Relaxed surfaces of Ga2Ge2O7 (C2/m)

Miller indices refer to the conventional cell with roughly a = 6.5 Å, b = 8.3 Å, c = 4.8 Å, beta = 103.0°. A slab's termination, or an adsorbate's site, needn't be the most stable one. Unless it was free, the lattice is the bulk crystal's, which may come from another functional.

A (100) slab (8 Ga, 8 Ge and 28 O atoms), relaxed in r2SCAN:
44
Lattice="4.8877 0 0 0 8.4496 0 0 0 25.8989" pbc="T T F"
O 4.694 1.505 7.372
O 4.694 6.944 7.372
Ge 4.012 0 7.693
O 2.351 0 8.139
O 3.759 4.225 8.206
O 1.281 4.225 8.615
Ga 0.017 2.78 8.733
Ga 0.017 5.67 8.733
Ge 2.696 4.225 9.747
Ge 1.79 0 9.836
O 0.827 1.461 9.996
O 0.827 6.989 9.996
O 3.61 2.73 10.2
O 3.61 5.72 10.2
O 3.288 0 10.752
O 1.47 4.225 11.043
Ga 4.307 1.556 11.537
Ga 4.307 6.893 11.537
O 0.502 0 12.179
Ge 1.07 4.225 12.69
O 0.096 2.767 12.919
O 0.096 5.683 12.919
O 2.911 1.458 12.98
O 2.911 6.992 12.98
Ge 1.936 0 13.209
O 2.505 4.225 13.719
Ga 3.587 2.669 14.362
Ga 3.587 5.781 14.362
O 1.536 0 14.856
O 4.606 4.225 15.147
O 4.285 1.495 15.699
O 4.285 6.955 15.699
O 2.18 2.764 15.903
O 2.18 5.685 15.903
Ge 1.217 4.225 16.063
Ge 0.311 0 16.151
Ga 2.99 1.445 17.166
Ga 2.99 7.005 17.166
O 1.725 0 17.284
O 4.135 0 17.693
O 0.656 4.225 17.76
Ge 3.882 4.225 18.205
O 3.2 2.719 18.526
O 3.2 5.73 18.526
